Relaxed structures from a DFT study of the reaction Sb (second layer) + Si (top layer) → Sb (top layer) + Si (second layer) (direct exchange between the top two layers; the two bonded atoms swap places directly, with no adatom or vacancy to help) on clean Si(001)-2×1, strained by +3.0% in its plane

They can include metastable forms and reference structures, such as a clean host or a free molecule. Learned potentials proposed many of the starting structures, and made any amorphous part.

A slab (H32SbSi111, net moment 3 μB), relaxed in r2SCAN+rVV10 with the first 64 atoms held:
144
Lattice="15.836 0 0 0 15.836 0 0 0 22.5" pbc="T T F"
H 1.98 0.826 6
H 5.939 0.826 6
H 9.898 0.826 6
H 13.857 0.826 6
H 1.98 3.134 6
H 5.939 3.134 6
H 9.898 3.134 6
H 13.857 3.134 6
H 1.98 4.785 6
H 5.939 4.785 6
H 9.898 4.785 6
H 13.857 4.785 6
H 1.98 7.093 6
H 5.939 7.093 6
H 9.898 7.093 6
H 13.857 7.093 6
H 1.98 8.743 6
H 5.939 8.743 6
H 9.898 8.743 6
H 13.857 8.743 6
H 1.98 11.052 6
H 5.939 11.052 6
H 9.898 11.052 6
H 13.857 11.052 6
H 1.98 12.703 6
H 5.939 12.703 6
H 9.898 12.703 6
H 13.857 12.703 6
H 1.98 15.011 6
H 5.939 15.011 6
H 9.898 15.011 6
H 13.857 15.011 6
Si 1.98 1.98 6.943
Si 5.939 1.98 6.943
Si 9.898 1.98 6.943
Si 13.857 1.98 6.943
Si 1.98 5.939 6.943
Si 5.939 5.939 6.943
Si 9.898 5.939 6.943
Si 13.857 5.939 6.943
Si 1.98 9.898 6.943
Si 5.939 9.898 6.943
Si 9.898 9.898 6.943
Si 13.857 9.898 6.943
Si 1.98 13.857 6.943
Si 5.939 13.857 6.943
Si 9.898 13.857 6.943
Si 13.857 13.857 6.943
Si 0 1.98 8.273
Si 3.959 1.98 8.273
Si 7.918 1.98 8.273
Si 11.877 1.98 8.273
Si 0 5.939 8.273
Si 3.959 5.939 8.273
Si 7.918 5.939 8.273
Si 11.877 5.939 8.273
Si 0 9.898 8.273
Si 3.959 9.898 8.273
Si 7.918 9.898 8.273
Si 11.877 9.898 8.273
Si 0 13.857 8.273
Si 3.959 13.857 8.273
Si 7.918 13.857 8.273
Si 11.877 13.857 8.273
Si 7.91 0.003 9.604
Si 11.927 0.003 9.595
Si 3.964 3.955 9.595
Si 7.872 3.962 9.601
Si 11.901 3.957 9.599
Si 15.781 3.958 9.595
Si 3.99 7.927 9.595
Si 7.902 7.915 9.602
Si 11.917 7.916 9.6
Si 15.812 7.921 9.602
Si 3.98 11.877 9.602
Si 7.871 11.876 9.598
Si 11.893 11.877 9.6
Si 15.792 11.878 9.597
Si 4.013 15.834 9.606
Si 15.828 15.832 9.603
Si 9.93 0.006 10.84
Si 9.884 3.939 10.832
Si 1.947 3.953 10.828
Si 1.989 7.925 10.846
Si 1.962 11.878 10.834
Si 9.875 11.883 10.833
Si 2.008 15.833 10.849
Si 9.914 7.929 10.85
Si 5.971 0.009 11.029
Si 13.88 0.004 11.011
Si 5.907 3.933 11.012
Si 13.839 3.954 11.029
Si 5.948 7.942 11.005
Si 13.866 7.907 11.023
Si 5.923 11.884 11.028
Si 13.84 11.88 11.017
Si 1.984 1.983 12.122
Si 9.919 1.977 12.134
Si 1.941 5.934 12.103
Si 9.99 5.922 12.079
Si 1.994 9.916 12.131
Si 9.906 9.912 12.129
Si 2.002 13.839 12.132
Si 9.905 13.86 12.113
Si 5.771 5.944 12.321
Si 5.954 1.978 12.432
Si 13.871 1.971 12.402
Si 13.856 5.931 12.416
Si 5.951 9.902 12.411
Si 13.833 9.895 12.382
Si 5.965 13.867 12.406
Si 13.832 13.865 12.386
Si 3.844 1.888 13.626
Si 11.79 1.868 13.62
Si 8.069 2.044 13.639
Si 0.125 2.082 13.62
Si 0.11 5.828 13.625
Si 3.764 6.032 13.621
Si 11.771 6.003 13.645
Si 3.86 9.795 13.62
Si 11.766 9.82 13.628
Si 0.082 9.9 13.592
Si 8.042 10.077 13.631
Si 8.056 13.772 13.619
Si 0.085 13.855 13.588
Si 3.874 13.96 13.616
Si 11.756 13.953 13.619
Sb 7.992 5.841 13.752
Si 1.033 0.034 14.312
Si 2.931 3.943 14.305
Si 10.932 3.912 14.337
Si 1.019 7.882 14.315
Si 10.88 11.889 14.3
Si 8.954 15.821 14.286
Si 9.046 8.114 14.355
Si 3.161 11.88 14.393
Si 0.821 11.879 14.655
Si 3.259 0.001 14.985
Si 0.711 3.953 14.992
Si 3.246 7.921 15.001
Si 11.256 7.929 15.024
Si 8.652 11.924 15.017
Si 11.176 15.831 14.993
Si 8.735 3.747 15.231

A slab (H32SbSi111, net moment 3 μB), relaxed in r2SCAN+rVV10 with the first 64 atoms held:
144
Lattice="15.836 0 0 0 15.836 0 0 0 22.5" pbc="T T F"
H 1.98 0.826 6
H 5.939 0.826 6
H 9.898 0.826 6
H 13.857 0.826 6
H 1.98 3.134 6
H 5.939 3.134 6
H 9.898 3.134 6
H 13.857 3.134 6
H 1.98 4.785 6
H 5.939 4.785 6
H 9.898 4.785 6
H 13.857 4.785 6
H 1.98 7.093 6
H 5.939 7.093 6
H 9.898 7.093 6
H 13.857 7.093 6
H 1.98 8.743 6
H 5.939 8.743 6
H 9.898 8.743 6
H 13.857 8.743 6
H 1.98 11.052 6
H 5.939 11.052 6
H 9.898 11.052 6
H 13.857 11.052 6
H 1.98 12.703 6
H 5.939 12.703 6
H 9.898 12.703 6
H 13.857 12.703 6
H 1.98 15.011 6
H 5.939 15.011 6
H 9.898 15.011 6
H 13.857 15.011 6
Si 1.98 1.98 6.943
Si 5.939 1.98 6.943
Si 9.898 1.98 6.943
Si 13.857 1.98 6.943
Si 1.98 5.939 6.943
Si 5.939 5.939 6.943
Si 9.898 5.939 6.943
Si 13.857 5.939 6.943
Si 1.98 9.898 6.943
Si 5.939 9.898 6.943
Si 9.898 9.898 6.943
Si 13.857 9.898 6.943
Si 1.98 13.857 6.943
Si 5.939 13.857 6.943
Si 9.898 13.857 6.943
Si 13.857 13.857 6.943
Si 0 1.98 8.273
Si 3.959 1.98 8.273
Si 7.918 1.98 8.273
Si 11.877 1.98 8.273
Si 0 5.939 8.273
Si 3.959 5.939 8.273
Si 7.918 5.939 8.273
Si 11.877 5.939 8.273
Si 0 9.898 8.273
Si 3.959 9.898 8.273
Si 7.918 9.898 8.273
Si 11.877 9.898 8.273
Si 0 13.857 8.273
Si 3.959 13.857 8.273
Si 7.918 13.857 8.273
Si 11.877 13.857 8.273
Si 3.98 0 9.602
Si 7.871 0.001 9.598
Si 11.893 0 9.599
Si 15.792 0 9.596
Si 3.99 3.95 9.596
Si 7.902 3.962 9.601
Si 11.917 3.961 9.6
Si 15.812 3.955 9.603
Si 3.963 7.922 9.596
Si 7.872 7.915 9.601
Si 11.901 7.92 9.599
Si 15.782 7.919 9.595
Si 4.013 11.88 9.606
Si 7.911 11.874 9.604
Si 11.927 11.874 9.595
Si 15.828 11.881 9.603
Si 1.961 -0.001 10.832
Si 9.914 3.948 10.85
Si 1.989 3.952 10.847
Si 1.947 7.923 10.83
Si 9.884 7.937 10.832
Si 2.008 11.88 10.849
Si 9.93 11.871 10.84
Si 9.875 15.83 10.833
Si 5.949 3.935 11.005
Si 13.866 3.97 11.023
Si 5.907 7.944 11.013
Si 13.838 7.923 11.029
Si 5.971 11.868 11.028
Si 13.88 11.873 11.011
Si 5.923 15.829 11.028
Si 13.84 15.832 11.016
Si 1.994 1.959 12.13
Si 9.906 1.965 12.129
Si 1.941 5.943 12.106
Si 9.991 5.955 12.079
Si 1.984 9.895 12.122
Si 9.919 9.9 12.134
Si 2.002 13.875 12.132
Si 9.905 13.853 12.113
Si 5.773 5.932 12.321
Si 5.951 1.975 12.412
Si 13.832 1.981 12.382
Si 13.854 5.947 12.413
Si 5.955 9.899 12.432
Si 13.87 9.906 12.402
Si 5.965 13.846 12.405
Si 13.832 13.849 12.386
Si 8.043 1.799 13.632
Si 0.08 1.974 13.59
Si 3.86 2.081 13.619
Si 11.766 2.057 13.628
Si 3.767 5.844 13.622
Si 11.771 5.876 13.644
Si 0.106 6.045 13.624
Si 0.123 9.797 13.619
Si 8.069 9.833 13.639
Si 3.845 9.989 13.625
Si 11.79 10.011 13.619
Si 3.875 13.753 13.616
Si 11.756 13.761 13.62
Si 0.085 13.858 13.588
Si 8.055 13.94 13.619
Sb 7.994 6.035 13.752
Si 1.016 3.992 14.312
Si 2.935 7.933 14.303
Si 10.932 7.966 14.337
Si 1.033 11.844 14.311
Si 8.954 11.892 14.286
Si 10.878 15.824 14.302
Si 9.048 3.762 14.355
Si 3.164 15.832 14.396
Si 0.823 15.833 14.655
Si 11.259 3.949 15.024
Si 3.242 3.955 14.998
Si 0.715 7.922 14.981
Si 3.259 11.876 14.983
Si 11.176 11.884 14.993
Si 8.65 15.789 15.017
Si 8.736 8.129 15.231

A slab (H32SbSi111, net moment 1 μB), relaxed in r2SCAN+rVV10 with the first 64 atoms held:
144
Lattice="15.836 0 0 0 15.836 0 0 0 22.5" pbc="T T F"
H 1.98 0.826 6
H 5.939 0.826 6
H 9.898 0.826 6
H 13.857 0.826 6
H 1.98 3.134 6
H 5.939 3.134 6
H 9.898 3.134 6
H 13.857 3.134 6
H 1.98 4.785 6
H 5.939 4.785 6
H 9.898 4.785 6
H 13.857 4.785 6
H 1.98 7.093 6
H 5.939 7.093 6
H 9.898 7.093 6
H 13.857 7.093 6
H 1.98 8.743 6
H 5.939 8.743 6
H 9.898 8.743 6
H 13.857 8.743 6
H 1.98 11.052 6
H 5.939 11.052 6
H 9.898 11.052 6
H 13.857 11.052 6
H 1.98 12.703 6
H 5.939 12.703 6
H 9.898 12.703 6
H 13.857 12.703 6
H 1.98 15.011 6
H 5.939 15.011 6
H 9.898 15.011 6
H 13.857 15.011 6
Si 1.98 1.98 6.943
Si 5.939 1.98 6.943
Si 9.898 1.98 6.943
Si 13.857 1.98 6.943
Si 1.98 5.939 6.943
Si 5.939 5.939 6.943
Si 9.898 5.939 6.943
Si 13.857 5.939 6.943
Si 1.98 9.898 6.943
Si 5.939 9.898 6.943
Si 9.898 9.898 6.943
Si 13.857 9.898 6.943
Si 1.98 13.857 6.943
Si 5.939 13.857 6.943
Si 9.898 13.857 6.943
Si 13.857 13.857 6.943
Si 0 1.98 8.273
Si 3.959 1.98 8.273
Si 7.918 1.98 8.273
Si 11.877 1.98 8.273
Si 0 5.939 8.273
Si 3.959 5.939 8.273
Si 7.918 5.939 8.273
Si 11.877 5.939 8.273
Si 0 9.898 8.273
Si 3.959 9.898 8.273
Si 7.918 9.898 8.273
Si 11.877 9.898 8.273
Si 0 13.857 8.273
Si 3.959 13.857 8.273
Si 7.918 13.857 8.273
Si 11.877 13.857 8.273
Si 4.007 0 9.599
Si 7.902 0.001 9.597
Si 11.935 0.002 9.59
Si 15.822 0.002 9.603
Si 3.974 3.958 9.601
Si 7.869 3.961 9.602
Si 11.889 3.958 9.606
Si 15.78 3.957 9.594
Si 4.009 7.918 9.603
Si 7.896 7.917 9.598
Si 11.923 7.916 9.596
Si 15.822 7.916 9.602
Si 3.978 11.878 9.6
Si 7.869 11.874 9.604
Si 11.89 11.878 9.604
Si 15.796 11.879 9.6
Si 2.004 0.01 10.839
Si 9.931 0.002 10.811
Si 1.948 3.958 10.821
Si 9.872 3.968 10.845
Si 2.003 7.908 10.84
Si 9.915 7.916 10.825
Si 1.965 11.878 10.839
Si 9.875 11.867 10.845
Si 5.96 0.005 11.022
Si 13.878 0.011 11.024
Si 5.917 3.959 11.027
Si 13.834 3.951 11.025
Si 5.96 7.914 11.032
Si 13.873 7.907 11.019
Si 5.917 11.877 11.032
Si 13.84 11.885 11.019
Si 1.974 1.99 12.114
Si 9.904 1.971 12.107
Si 1.975 5.927 12.112
Si 9.872 5.954 12.123
Si 2 9.899 12.119
Si 9.874 9.878 12.121
Si 1.999 13.856 12.119
Si 9.905 13.866 12.102
Si 5.935 1.979 12.407
Si 13.856 1.98 12.424
Si 5.942 5.93 12.415
Si 13.873 5.929 12.405
Si 5.948 9.895 12.413
Si 13.852 9.895 12.382
Si 5.942 13.868 12.404
Si 13.836 13.869 12.401
Si 3.837 1.903 13.618
Si 11.751 1.865 13.629
Si 0.122 2.101 13.636
Si 8.037 2.052 13.611
Si 0.127 5.812 13.635
Si 8.046 5.863 13.607
Si 3.838 6.011 13.615
Si 11.766 5.965 13.596
Si 3.852 9.796 13.616
Si 0.107 9.911 13.588
Si 11.762 9.862 13.597
Si 8.049 9.969 13.606
Si 0.103 13.85 13.586
Si 8.041 13.791 13.605
Si 3.85 13.963 13.617
Si 11.745 13.979 13.628
Si 8.939 0.004 14.335
Si 1.033 0.052 14.312
Si 10.845 3.924 14.322
Si 2.936 3.957 14.323
Si 1.029 7.867 14.308
Si 10.85 11.911 14.313
Si 3.147 11.879 14.434
Si 0.857 11.882 14.642
Si 11.094 7.913 14.762
Si 8.623 3.951 14.908
Si 3.249 7.901 14.95
Si 8.629 11.887 14.895
Si 3.252 0.016 14.961
Si 11.168 0.004 15.017
Si 0.707 3.956 15.036
Sb 8.491 7.917 15.205

A slab (H32SbSi111, net moment 1 μB), relaxed in r2SCAN+rVV10 with the first 64 atoms held:
144
Lattice="15.836 0 0 0 15.836 0 0 0 22.5" pbc="T T F"
H 1.98 0.826 6
H 5.939 0.826 6
H 9.898 0.826 6
H 13.857 0.826 6
H 1.98 3.134 6
H 5.939 3.134 6
H 9.898 3.134 6
H 13.857 3.134 6
H 1.98 4.785 6
H 5.939 4.785 6
H 9.898 4.785 6
H 13.857 4.785 6
H 1.98 7.093 6
H 5.939 7.093 6
H 9.898 7.093 6
H 13.857 7.093 6
H 1.98 8.743 6
H 5.939 8.743 6
H 9.898 8.743 6
H 13.857 8.743 6
H 1.98 11.052 6
H 5.939 11.052 6
H 9.898 11.052 6
H 13.857 11.052 6
H 1.98 12.703 6
H 5.939 12.703 6
H 9.898 12.703 6
H 13.857 12.703 6
H 1.98 15.011 6
H 5.939 15.011 6
H 9.898 15.011 6
H 13.857 15.011 6
Si 1.98 1.98 6.943
Si 5.939 1.98 6.943
Si 9.898 1.98 6.943
Si 13.857 1.98 6.943
Si 1.98 5.939 6.943
Si 5.939 5.939 6.943
Si 9.898 5.939 6.943
Si 13.857 5.939 6.943
Si 1.98 9.898 6.943
Si 5.939 9.898 6.943
Si 9.898 9.898 6.943
Si 13.857 9.898 6.943
Si 1.98 13.857 6.943
Si 5.939 13.857 6.943
Si 9.898 13.857 6.943
Si 13.857 13.857 6.943
Si 0 1.98 8.273
Si 3.959 1.98 8.273
Si 7.918 1.98 8.273
Si 11.877 1.98 8.273
Si 0 5.939 8.273
Si 3.959 5.939 8.273
Si 7.918 5.939 8.273
Si 11.877 5.939 8.273
Si 0 9.898 8.273
Si 3.959 9.898 8.273
Si 7.918 9.898 8.273
Si 11.877 9.898 8.273
Si 0 13.857 8.273
Si 3.959 13.857 8.273
Si 7.918 13.857 8.273
Si 11.877 13.857 8.273
Si 7.906 0.002 9.604
Si 11.921 0.004 9.602
Si 15.821 0 9.6
Si 3.975 3.959 9.602
Si 7.872 3.959 9.598
Si 11.9 3.959 9.598
Si 15.781 3.959 9.594
Si 4.006 7.921 9.598
Si 7.905 7.916 9.603
Si 11.921 7.914 9.602
Si 15.821 7.918 9.6
Si 3.975 11.877 9.6
Si 7.861 11.877 9.596
Si 11.892 11.877 9.599
Si 15.793 11.877 9.6
Si 4.006 15.833 9.598
Si 2.002 0.008 10.838
Si 1.949 3.959 10.822
Si 9.883 3.959 10.826
Si 2.002 7.911 10.837
Si 1.962 11.877 10.838
Si 9.867 11.877 10.82
Si 9.92 0.006 10.851
Si 9.92 7.913 10.85
Si 13.877 0.006 11.02
Si 5.921 3.959 11.024
Si 13.838 3.958 11.028
Si 5.959 7.923 11.019
Si 13.877 7.912 11.019
Si 5.914 11.876 11.03
Si 13.838 11.876 11.021
Si 5.96 15.83 11.019
Si 1.975 1.988 12.111
Si 9.914 2 12.123
Si 1.974 5.931 12.11
Si 9.913 5.919 12.12
Si 2 9.899 12.119
Si 9.891 9.905 12.114
Si 9.892 13.849 12.113
Si 1.999 13.855 12.12
Si 5.925 1.973 12.395
Si 13.87 1.979 12.409
Si 5.924 5.944 12.395
Si 13.869 5.938 12.409
Si 5.948 9.895 12.412
Si 13.838 9.892 12.394
Si 5.95 13.858 12.412
Si 13.838 13.861 12.394
Si 3.835 1.899 13.617
Si 11.769 1.89 13.609
Si 8.032 1.975 13.575
Si 0.126 2.102 13.632
Si 0.125 5.817 13.632
Si 8.031 5.941 13.573
Si 3.834 6.018 13.617
Si 11.767 6.022 13.604
Si 3.852 9.794 13.616
Si 11.751 9.814 13.619
Si 0.103 9.906 13.586
Si 8.04 10.022 13.629
Si 8.042 13.731 13.628
Si 0.102 13.846 13.585
Si 11.75 13.94 13.618
Si 3.853 13.956 13.615
Si 1.029 0.049 14.31
Si 2.936 3.958 14.315
Si 1.033 7.868 14.31
Si 8.938 7.973 14.297
Si 10.864 11.876 14.323
Si 8.944 15.78 14.294
Si 3.147 11.875 14.435
Si 11.144 3.956 14.524
Si 0.857 11.876 14.637
Si 11.159 7.917 14.946
Si 3.25 0.011 14.955
Si 0.71 3.959 15.03
Si 3.253 7.905 14.961
Si 8.636 11.876 15.015
Si 11.163 15.834 14.956
Sb 8.612 3.959 15.225

A slab (H32SbSi111, net moment 1 μB), relaxed in r2SCAN+rVV10 with the first 64 atoms held:
144
Lattice="15.836 0 0 0 15.836 0 0 0 22.5" pbc="T T F"
H 1.98 0.826 6
H 5.939 0.826 6
H 9.898 0.826 6
H 13.857 0.826 6
H 1.98 3.134 6
H 5.939 3.134 6
H 9.898 3.134 6
H 13.857 3.134 6
H 1.98 4.785 6
H 5.939 4.785 6
H 9.898 4.785 6
H 13.857 4.785 6
H 1.98 7.093 6
H 5.939 7.093 6
H 9.898 7.093 6
H 13.857 7.093 6
H 1.98 8.743 6
H 5.939 8.743 6
H 9.898 8.743 6
H 13.857 8.743 6
H 1.98 11.052 6
H 5.939 11.052 6
H 9.898 11.052 6
H 13.857 11.052 6
H 1.98 12.703 6
H 5.939 12.703 6
H 9.898 12.703 6
H 13.857 12.703 6
H 1.98 15.011 6
H 5.939 15.011 6
H 9.898 15.011 6
H 13.857 15.011 6
Si 1.98 1.98 6.943
Si 5.939 1.98 6.943
Si 9.898 1.98 6.943
Si 13.857 1.98 6.943
Si 1.98 5.939 6.943
Si 5.939 5.939 6.943
Si 9.898 5.939 6.943
Si 13.857 5.939 6.943
Si 1.98 9.898 6.943
Si 5.939 9.898 6.943
Si 9.898 9.898 6.943
Si 13.857 9.898 6.943
Si 1.98 13.857 6.943
Si 5.939 13.857 6.943
Si 9.898 13.857 6.943
Si 13.857 13.857 6.943
Si 0 1.98 8.273
Si 3.959 1.98 8.273
Si 7.918 1.98 8.273
Si 11.877 1.98 8.273
Si 0 5.939 8.273
Si 3.959 5.939 8.273
Si 7.918 5.939 8.273
Si 11.877 5.939 8.273
Si 0 9.898 8.273
Si 3.959 9.898 8.273
Si 7.918 9.898 8.273
Si 11.877 9.898 8.273
Si 0 13.857 8.273
Si 3.959 13.857 8.273
Si 7.918 13.857 8.273
Si 11.877 13.857 8.273
Si 4.015 0.001 9.604
Si 7.91 0.003 9.606
Si 11.929 0.002 9.598
Si 15.828 0 9.6
Si 3.963 3.955 9.596
Si 7.872 3.962 9.601
Si 11.9 3.956 9.599
Si 15.776 3.958 9.592
Si 3.993 7.923 9.593
Si 7.902 7.915 9.603
Si 11.92 7.916 9.602
Si 15.812 7.917 9.599
Si 3.977 11.877 9.603
Si 7.868 11.876 9.601
Si 11.894 11.876 9.601
Si 15.796 11.878 9.598
Si 2.009 0.007 10.84
Si 9.931 0.005 10.841
Si 9.883 3.939 10.832
Si 1.941 3.954 10.822
Si 1.99 7.913 10.836
Si 1.963 11.877 10.839
Si 9.875 11.883 10.833
Si 9.915 7.93 10.85
Si 5.97 0.008 11.032
Si 13.885 0.004 11.016
Si 5.907 3.934 11.013
Si 13.837 3.954 11.029
Si 5.948 7.943 11.008
Si 13.871 7.907 11.026
Si 5.918 11.883 11.033
Si 13.843 11.88 11.017
Si 1.981 1.986 12.116
Si 9.919 1.977 12.135
Si 1.939 5.93 12.1
Si 9.992 5.922 12.078
Si 1.996 9.899 12.12
Si 9.908 9.912 12.13
Si 2.002 13.854 12.122
Si 9.905 13.859 12.115
Si 5.775 5.944 12.323
Si 5.959 1.981 12.433
Si 13.871 1.973 12.406
Si 13.856 5.929 12.417
Si 5.944 9.899 12.42
Si 13.842 9.898 12.386
Si 5.958 13.869 12.414
Si 13.84 13.862 12.392
Si 3.845 1.902 13.623
Si 11.791 1.865 13.622
Si 8.071 2.045 13.643
Si 0.124 2.093 13.628
Si 0.108 5.819 13.635
Si 3.765 6.025 13.622
Si 11.772 6 13.644
Si 3.844 9.789 13.622
Si 11.771 9.822 13.626
Si 0.099 9.909 13.587
Si 8.042 10.077 13.632
Si 0.103 13.844 13.585
Si 8.055 13.774 13.619
Si 3.859 13.959 13.616
Si 11.759 13.952 13.621
Sb 7.997 5.842 13.754
Si 1.034 0.046 14.309
Si 2.921 3.947 14.324
Si 10.934 3.91 14.343
Si 1.029 7.87 14.307
Si 10.882 11.889 14.306
Si 8.956 15.82 14.288
Si 9.053 8.116 14.356
Si 3.15 11.877 14.435
Si 0.858 11.877 14.639
Si 3.254 0.012 14.957
Si 0.696 3.954 15.02
Si 3.245 7.91 14.991
Si 11.265 7.929 15.022
Si 8.652 11.924 15.015
Si 11.179 15.828 14.998
Si 8.736 3.748 15.235
